Relaxed structures: P4/mmm MnPt(001) on P-6m2 WC(10-10)

1 cell of MnPt(001) on 2 of WC(10-10), with [1-10] along [1-213]; the film is strained by +2.8% and +0.3% in the plane and −1.7% along its normal. The learned potential PET-MAD placed the film on the substrate, for up to three pairs of terminations. DFT then relaxed up to 6 Å on each side of the interface, with the rest of the substrate held and the rest of the film rigid, and the same atoms of each slab alone.

The interface (10 C, 8 Mn, 8 Pt and 10 W atoms), relaxed in r2SCAN+rVV10:
36
Lattice="2.8329 2.9049 0 -2.8329 2.9049 0 0 0 38.4" pbc="T T F"
W -0.002 2.905 6.736
W 2.83 2.905 6.736
C 1.413 1.452 7.462
C 1.413 4.357 7.462
W -0.001 1.452 9.167
W -0.002 4.357 9.167
C -1.421 2.905 10.023
C 1.411 2.905 10.023
W 0 0 11.697
W 0 2.905 11.697
C -1.416 1.453 12.536
C 1.416 1.453 12.536
W 0 1.454 14.211
W 0 4.359 14.211
C -1.416 2.906 15.055
C 1.416 2.907 15.055
W 0 0.002 16.726
W 0 2.908 16.726
C -1.416 1.455 17.565
C 1.416 1.455 17.565
Mn 0 1.456 19.082
Mn 0 4.361 19.082
Pt -1.416 2.91 20.893
Pt 1.416 2.91 20.893
Mn 0 1.458 22.696
Mn 0 4.363 22.696
Pt -1.416 2.91 24.489
Pt 1.416 2.91 24.489
Mn 0 1.458 26.282
Mn 0 4.362 26.282
Pt -1.416 2.91 28.076
Pt 1.416 2.91 28.076
Mn 0 1.458 29.87
Mn 0 4.362 29.87
Pt -1.416 2.91 31.663
Pt 1.416 2.91 31.663

The strained slab of P4/mmm MnPt(001) alone (8 Mn and 8 Pt atoms), relaxed in r2SCAN+rVV10:
16
Lattice="2.8329 2.9049 0 -2.8329 2.9049 0 0 0 25.6" pbc="T T F"
Mn 0.003 1.454 6.521
Mn 0.003 4.359 6.521
Pt -1.414 2.906 8.276
Pt 1.419 2.906 8.276
Mn 0.003 1.454 10.114
Mn 0.003 4.359 10.114
Pt -1.414 2.906 11.903
Pt 1.419 2.906 11.903
Mn 0.003 1.454 13.697
Mn 0.003 4.359 13.697
Pt -1.414 2.906 15.49
Pt 1.419 2.906 15.49
Mn 0.003 1.454 17.284
Mn 0.003 4.359 17.284
Pt -1.414 2.906 19.078
Pt 1.419 2.906 19.078
